Relaxed structures: F-43m ScPtSb(110) on Fd-3m Ge(110)

3 cells of ScPtSb(110) on 4 of Ge(110), with [1-1-2] along [1-10]; the film is strained by +3.1% and +3.1% in the plane and −2.3% along its normal. The learned potential PET-MAD placed the film on the substrate, for up to three pairs of terminations. DFT then relaxed up to 6 Å on each side of the interface, with the rest of the substrate held and the rest of the film rigid, and the same atoms of each slab alone.

The interface (88 Ge, 8 H, 30 Pt, 30 Sb and 30 Sc atoms), relaxed in r2SCAN+rVV10:
186
Lattice="8.0016 0 0 0 11.316 0 0 0 57.6" pbc="T T F"
H 0.011 1.942 7.111
H 4.012 1.942 7.111
H 2.002 5.136 7.107
H 6.002 5.136 7.107
H 0.011 7.6 7.111
H 4.012 7.6 7.111
H 2.002 10.794 7.107
H 6.002 10.794 7.107
Ge 0.004 2.852 8.352
Ge 4.005 2.852 8.352
Ge 2.004 4.229 8.352
Ge 6.005 4.229 8.352
Ge 0.004 8.509 8.352
Ge 4.005 8.509 8.352
Ge 2.004 9.887 8.352
Ge 6.005 9.887 8.352
Ge 2.004 0.001 10.324
Ge 6.005 0.001 10.324
Ge 0.004 1.418 10.323
Ge 4.005 1.418 10.323
Ge 2.004 5.659 10.324
Ge 6.005 5.659 10.324
Ge 0.004 7.076 10.323
Ge 4.005 7.076 10.323
Ge 0.002 2.829 12.326
Ge 4.003 2.829 12.326
Ge 2.003 4.246 12.326
Ge 6.004 4.246 12.326
Ge 0.002 8.487 12.326
Ge 4.003 8.487 12.326
Ge 2.003 9.904 12.326
Ge 6.004 9.904 12.326
Ge 2 0 14.327
Ge 6.001 0 14.327
Ge 0 1.414 14.327
Ge 4.001 1.414 14.327
Ge 2 5.658 14.327
Ge 6.001 5.658 14.327
Ge 0 7.073 14.327
Ge 4.001 7.073 14.327
Ge 0 2.829 16.327
Ge 4.001 2.829 16.327
Ge 2 4.244 16.327
Ge 6.001 4.244 16.327
Ge 0 8.487 16.327
Ge 4.001 8.487 16.327
Ge 2 9.902 16.327
Ge 6.001 9.902 16.327
Ge 2 0 18.328
Ge 6.001 0 18.328
Ge 0 1.414 18.328
Ge 4.001 1.414 18.328
Ge 2 5.658 18.328
Ge 6.001 5.658 18.328
Ge 0 7.073 18.328
Ge 4.001 7.073 18.328
Ge 0 2.829 20.328
Ge 4.001 2.829 20.328
Ge 2 4.244 20.328
Ge 6.001 4.244 20.328
Ge 0 8.487 20.328
Ge 4.001 8.487 20.328
Ge 2 9.902 20.328
Ge 6.001 9.902 20.328
Ge 2 0 22.328
Ge 6.001 0 22.328
Ge 0 1.414 22.328
Ge 4.001 1.414 22.328
Ge 2 5.658 22.328
Ge 6.001 5.658 22.328
Ge 0 7.073 22.328
Ge 4.001 7.073 22.328
Ge 4.025 2.81 24.343
Ge 0.024 2.87 24.304
Ge 6.007 4.236 24.32
Ge 2.034 4.251 24.326
Ge 7.957 8.484 24.32
Ge 1.964 9.885 24.302
Ge 3.977 8.47 24.369
Ge 5.978 9.908 24.35
Ge 1.99 0.03 26.238
Ge 6.101 0.051 26.346
Ge 4.014 1.377 26.335
Ge 0.017 1.513 26.325
Ge 1.931 5.67 26.326
Ge 7.935 7.069 26.316
Ge 5.957 5.593 26.354
Ge 3.991 7.027 26.386
Ge 4.278 8.72 28.144
Ge 6.506 9.742 28.155
Ge 2.197 9.992 28.204
Ge 1.798 4.169 28.271
Ge 3.672 2.592 28.416
Ge 7.672 2.867 28.384
Ge 0.511 8.216 28.436
Ge 5.652 4.415 28.503
Sb 7.925 1.121 30.564
Sc 7.704 6.668 30.627
Pt 7.487 9.608 30.572
Sc 5.217 2.864 30.725
Pt 5.242 5.589 30.745
Sb 5.022 8.313 30.686
Pt 2.652 1.955 30.797
Sb 2.574 4.786 30.759
Sc 2.324 10.626 30.76
Sb 1.068 8.58 32.748
Sc 1.161 2.912 32.843
Pt 1.091 5.78 32.832
Pt 3.755 9.485 32.833
Sc 6.402 10.463 32.795
Sb 3.883 0.977 32.896
Pt 6.533 1.932 32.87
Sb 6.525 4.743 32.894
Sc 3.769 6.663 32.867
Sb 7.854 0.975 35.034
Pt 2.481 1.958 35.042
Sc 5.137 2.905 35.028
Sb 2.488 4.773 35.02
Pt 5.13 5.726 35.045
Sc 7.771 6.696 35.023
Sb 5.147 8.534 35.014
Pt 7.789 9.494 35.001
Sc 2.436 10.444 35.015
Sb 3.831 0.989 37.205
Pt 6.465 1.955 37.206
Sc 1.116 2.909 37.205
Sb 6.498 4.761 37.205
Pt 1.131 5.727 37.206
Sc 3.783 6.681 37.205
Sb 1.164 8.533 37.205
Pt 3.798 9.499 37.206
Sc 6.45 10.453 37.205
Sb 7.832 0.989 39.394
Pt 2.465 1.955 39.396
Sc 5.116 2.909 39.395
Sb 2.497 4.761 39.394
Pt 5.132 5.727 39.396
Sc 7.784 6.681 39.395
Sb 5.164 8.533 39.394
Pt 7.799 9.499 39.396
Sc 2.449 10.453 39.395
Sb 3.831 0.989 41.584
Pt 6.465 1.955 41.586
Sc 1.116 2.909 41.585
Sb 6.498 4.761 41.584
Pt 1.131 5.727 41.586
Sc 3.783 6.681 41.585
Sb 1.164 8.533 41.584
Pt 3.798 9.499 41.586
Sc 6.45 10.453 41.585
Sb 7.832 0.989 43.774
Pt 2.465 1.955 43.776
Sc 5.116 2.909 43.775
Sb 2.497 4.761 43.774
Pt 5.132 5.727 43.776
Sc 7.784 6.681 43.775
Sb 5.164 8.533 43.774
Pt 7.799 9.499 43.776
Sc 2.449 10.453 43.775
Sb 3.831 0.989 45.964
Pt 6.465 1.955 45.966
Sc 1.116 2.909 45.964
Sb 6.498 4.761 45.964
Pt 1.131 5.727 45.966
Sc 3.783 6.681 45.964
Sb 1.164 8.533 45.964
Pt 3.798 9.499 45.966
Sc 6.45 10.453 45.964
Sb 7.845 0.981 48.138
Sb 2.511 4.753 48.138
Sb 5.178 8.525 48.138
Pt 2.445 1.968 48.154
Sc 5.091 2.929 48.169
Pt 5.112 5.74 48.154
Sc 7.758 6.701 48.169
Pt 7.779 9.512 48.154
Sc 2.424 10.473 48.169
Pt 6.409 1.996 50.138
Pt 1.075 5.768 50.138
Pt 3.742 9.54 50.138
Sc 1.023 2.978 50.207
Sc 3.691 6.75 50.207
Sc 6.358 10.522 50.207
Sb 3.781 1.028 50.5
Sb 6.448 4.8 50.5
Sb 1.114 8.572 50.5

The strained slab of F-43m ScPtSb(110) alone (30 Pt, 30 Sb and 30 Sc atoms), relaxed in r2SCAN+rVV10:
90
Lattice="8.0016 0 0 0 11.316 0 0 0 33.6" pbc="T T F"
Sb 7.757 1.04 6.824
Sb 2.423 4.811 6.824
Sb 5.09 8.584 6.824
Sc 5.02 2.976 7.089
Sc 7.687 6.748 7.089
Sc 2.352 10.52 7.088
Pt 2.444 1.966 7.187
Pt 5.112 5.738 7.187
Pt 7.779 9.51 7.187
Sc 1.089 2.926 9.121
Sc 3.756 6.698 9.121
Sc 6.423 10.47 9.121
Sb 3.85 0.975 9.168
Pt 6.417 1.991 9.169
Sb 6.517 4.747 9.168
Pt 1.083 5.763 9.169
Sb 1.182 8.519 9.168
Pt 3.75 9.535 9.169
Sb 7.824 0.994 11.321
Pt 2.467 1.954 11.337
Sc 5.098 2.922 11.341
Sb 2.49 4.766 11.321
Pt 5.134 5.726 11.337
Sc 7.765 6.694 11.341
Sb 5.157 8.538 11.321
Pt 7.801 9.498 11.337
Sc 2.43 10.466 11.341
Sb 3.833 0.989 13.51
Pt 6.467 1.955 13.512
Sc 1.118 2.908 13.511
Sb 6.5 4.761 13.51
Pt 1.133 5.727 13.512
Sc 3.785 6.68 13.511
Sb 1.166 8.533 13.51
Pt 3.8 9.499 13.512
Sc 6.452 10.452 13.511
Sb 7.834 0.989 15.7
Pt 2.467 1.955 15.702
Sc 5.118 2.908 15.701
Sb 2.499 4.761 15.7
Pt 5.134 5.727 15.702
Sc 7.786 6.68 15.701
Sb 5.166 8.533 15.7
Pt 7.801 9.499 15.702
Sc 2.451 10.452 15.701
Sb 3.833 0.989 17.89
Pt 6.467 1.955 17.892
Sc 1.118 2.908 17.891
Sb 6.5 4.761 17.89
Pt 1.133 5.727 17.892
Sc 3.785 6.68 17.891
Sb 1.166 8.533 17.89
Pt 3.8 9.499 17.892
Sc 6.452 10.452 17.891
Sb 7.834 0.989 20.08
Pt 2.467 1.955 20.081
Sc 5.118 2.908 20.08
Sb 2.499 4.761 20.08
Pt 5.134 5.727 20.081
Sc 7.786 6.68 20.08
Sb 5.166 8.533 20.08
Pt 7.801 9.499 20.081
Sc 2.451 10.452 20.08
Sb 3.833 0.989 22.27
Pt 6.467 1.955 22.271
Sc 1.118 2.908 22.27
Sb 6.5 4.761 22.27
Pt 1.133 5.727 22.271
Sc 3.785 6.68 22.27
Sb 1.166 8.533 22.27
Pt 3.8 9.499 22.271
Sc 6.452 10.452 22.27
Sb 7.847 0.981 24.444
Sb 2.513 4.753 24.444
Sb 5.18 8.524 24.444
Pt 2.447 1.967 24.46
Sc 5.093 2.928 24.475
Pt 5.114 5.739 24.46
Sc 7.76 6.7 24.475
Pt 7.781 9.511 24.46
Sc 2.426 10.472 24.475
Pt 6.411 1.996 26.444
Pt 1.077 5.768 26.444
Pt 3.744 9.54 26.444
Sc 1.025 2.978 26.513
Sc 3.693 6.75 26.513
Sc 6.36 10.522 26.513
Sb 3.783 1.027 26.805
Sb 6.45 4.799 26.805
Sb 1.116 8.571 26.805
